Relaxed structures from a DFT study of the Ni-rich antiphase boundary on (1 1 1) with displacement vector 1/2[1 -1 1] in CsCl-type NiAl

They can include metastable forms and reference structures, such as a clean host or a free molecule. Learned potentials proposed many of the starting structures, and made any amorphous part.

The faulted cell (Al20Ni22), relaxed in r2SCAN:
42
Lattice="4.05 0 -0.0003 2.025 3.5074 -0.0002 -0.0023 -0.0002 34.8086" pbc="T T T"
Ni 0 0 0
Al 4.05 2.339 0.828
Ni 2.025 1.17 1.65
Al 0 0.001 2.48
Ni 4.051 2.339 3.305
Al 2.026 1.17 4.136
Ni 0.001 0.002 4.957
Al 4.051 2.34 5.79
Ni 2.026 1.171 6.603
Al 0.001 0.002 7.417
Ni 4.051 2.34 8.229
Ni 2.025 1.169 9.175
Al 0 0 9.987
Ni 4.05 2.338 10.801
Al 2.025 1.169 11.614
Ni -0.001 0 12.447
Al 4.049 2.339 13.268
Ni 2.024 1.17 14.1
Al 4.049 0 14.924
Ni 4.048 2.338 15.755
Al 2.023 1.169 16.576
Ni 4.048 0 17.404
Al 4.047 2.338 18.232
Ni 2.022 1.169 19.054
Al 6.072 3.507 19.884
Ni 4.047 2.337 20.709
Al 2.021 1.168 21.54
Ni 6.071 3.507 22.361
Al 4.046 2.338 23.195
Ni 2.02 1.169 24.008
Al 4.045 0 24.821
Ni 4.045 2.338 25.633
Ni 2.02 1.167 26.579
Al 6.07 3.506 27.392
Ni 4.045 2.337 28.205
Al 2.02 1.167 29.018
Ni 6.07 3.506 29.851
Al 4.045 2.337 30.673
Ni 2.02 1.168 31.504
Al 6.07 3.506 32.328
Ni 4.045 2.337 33.159
Al 2.02 1.168 33.98
